Relaxed point defects in SrMgCu4 (F-43m)

Each is one defect in a periodic cell, named by the atoms that it adds and removes. Nearby atoms may have rearranged, and its site needn't be the most stable one. Unless it was free, the lattice is the bulk crystal's, which may come from another functional.

One Sr vacancy (Cu32Mg8Sr7), relaxed in r2SCAN:
47
Lattice="7.3495 0 -7.3495 -7.3495 -7.3495 0 0 7.3495 -7.3495" pbc="T T T"
Mg 1.783 1.612 -12.905
Mg 5.736 5.566 -12.905
Cu -0.815 0.815 -11.974
Cu 4.491 2.858 -12.039
Cu 0.956 -0.957 -11.933
Cu 2.741 4.608 -11.947
Sr 3.901 0.198 -10.786
Sr 7.15 3.447 -10.786
Cu 2.648 2.858 -10.197
Cu 4.491 4.7 -10.197
Cu -0.883 -0.942 -10.109
Cu 0.941 0.882 -10.109
Mg 1.852 -1.853 -9.324
Mg -1.832 1.831 -9.17
Mg 1.783 5.566 -8.951
Cu -2.771 -0.942 -8.221
Cu -4.636 0.815 -8.153
Cu 0.941 2.771 -8.221
Cu -0.815 4.635 -8.153
Cu 0.956 -4.71 -8.13
Cu -0.787 -2.688 -8.125
Cu 4.709 -0.957 -8.13
Cu 2.688 0.786 -8.125
Sr 3.901 3.447 -7.537
Mg 7.248 0.1 -7.439
Sr 0.01 -0.011 -7.328
Cu -0.792 -4.71 -6.382
Cu 0.935 -2.809 -6.403
Cu -4.595 -0.957 -6.382
Cu 2.808 -0.936 -6.403
Cu 4.709 0.791 -6.382
Cu -2.771 0.882 -6.397
Cu -0.883 2.771 -6.397
Cu 0.956 4.594 -6.382
Mg -1.986 -1.853 -5.486
Mg 1.852 1.985 -5.486
Cu -0.787 0.786 -4.651
Cu -2.778 -4.573 -4.586
Cu -4.575 -2.775 -4.564
Cu 0.935 -0.936 -4.53
Sr -3.675 -7.313 -3.663
Sr -0.037 -3.676 -3.663
Cu -4.597 -4.573 -2.766
Cu -2.778 -2.753 -2.766
Cu -0.792 -0.957 -2.629
Cu 0.956 0.791 -2.629
Sr -3.675 -3.676 -0.026

One Mg vacancy (Cu32Mg7Sr8), relaxed in r2SCAN:
47
Lattice="7.3495 0 -7.3495 -7.3495 -7.3495 0 0 7.3495 -7.3495" pbc="T T T"
Sr 0.17 0.17 -14.529
Sr 3.504 3.504 -14.529
Mg 5.512 5.512 -12.971
Cu 0.829 -1.013 -11.853
Cu -1.013 0.829 -11.853
Cu 4.687 2.846 -11.853
Cu 2.846 4.687 -11.853
Sr 3.504 0.17 -11.195
Sr 0.17 3.504 -11.195
Cu -0.928 -0.928 -10.096
Cu 4.603 4.603 -10.096
Cu 0.829 0.829 -10.012
Cu 2.846 2.846 -10.012
Mg 1.946 -1.837 -9.187
Mg 5.512 1.728 -9.187
Mg -1.837 1.946 -9.187
Mg 1.728 5.512 -9.187
Cu 0.829 -4.503 -8.362
Cu -4.503 0.829 -8.362
Cu -0.928 -2.747 -8.277
Cu -2.747 -0.928 -8.277
Cu 4.6 -0.925 -8.275
Cu 2.791 0.883 -8.27
Cu 0.883 2.791 -8.27
Cu -0.925 4.6 -8.275
Sr 0.016 0.016 -7.334
Sr 3.659 3.659 -7.334
Cu -1.013 -4.503 -6.521
Cu 0.829 -2.662 -6.521
Cu -4.503 -1.013 -6.521
Cu 2.791 -0.92 -6.466
Cu -2.662 0.829 -6.521
Cu 4.595 0.883 -6.466
Cu -0.92 2.791 -6.466
Cu 0.883 4.595 -6.466
Mg 1.837 1.837 -5.512
Mg -1.837 -1.837 -5.403
Cu -2.755 -4.558 -4.558
Cu -4.558 -2.755 -4.558
Cu 0.883 -0.92 -4.558
Cu -0.92 0.883 -4.558
Sr 3.659 0.016 -3.691
Sr 0.016 3.659 -3.691
Cu -4.558 -4.558 -2.755
Cu 0.883 0.883 -2.755
Cu -2.75 -2.75 -2.75
Cu -0.925 -0.925 -2.75

One Cu vacancy (Cu31Mg8Sr8), relaxed in r2SCAN:
47
Lattice="7.3495 0 -7.3495 -7.3495 -7.3495 0 0 7.3495 -7.3495" pbc="T T T"
Sr 0.028 0.028 -14.671
Mg 5.517 5.517 -13.063
Mg 1.843 1.843 -12.856
Cu 4.502 2.722 -11.977
Cu 2.722 4.502 -11.977
Cu 0.858 -0.922 -11.917
Cu -0.922 0.858 -11.917
Sr 7.163 3.749 -10.95
Sr 3.749 7.163 -10.95
Cu 2.722 2.722 -10.197
Cu 0.942 0.942 -10.118
Cu -0.771 -0.771 -9.959
Mg 1.809 -1.834 -9.183
Mg 5.517 1.636 -9.182
Mg -1.834 1.809 -9.183
Mg 1.636 5.517 -9.182
Cu 0.858 -4.568 -8.271
Cu 4.566 -0.925 -8.274
Cu -4.568 0.858 -8.271
Cu 2.829 0.924 -8.266
Cu 0.924 2.829 -8.266
Cu -0.925 4.566 -8.274
Cu -0.771 -2.61 -8.121
Cu -2.61 -0.771 -8.121
Sr 3.749 3.749 -7.536
Sr 0.106 0.106 -7.243
Cu -0.922 -4.568 -6.491
Cu -4.568 -0.922 -6.491
Cu 0.942 -2.769 -6.408
Cu 2.829 -0.917 -6.425
Cu -2.769 0.942 -6.408
Cu 4.567 0.924 -6.425
Cu -0.917 2.829 -6.425
Cu 0.924 4.567 -6.425
Mg -1.834 -1.834 -5.541
Mg 1.934 1.934 -5.416
Cu -2.803 -4.61 -4.61
Cu -4.61 -2.803 -4.61
Cu 0.924 -0.917 -4.52
Cu -0.917 0.924 -4.52
Sr -0.062 -3.71 -3.71
Sr -3.71 -0.062 -3.71
Cu -4.61 -4.61 -2.803
Cu -2.802 -2.802 -2.802
Cu -0.925 -0.925 -2.783
Cu 0.924 0.924 -2.782
Sr -3.71 -3.71 -0.062
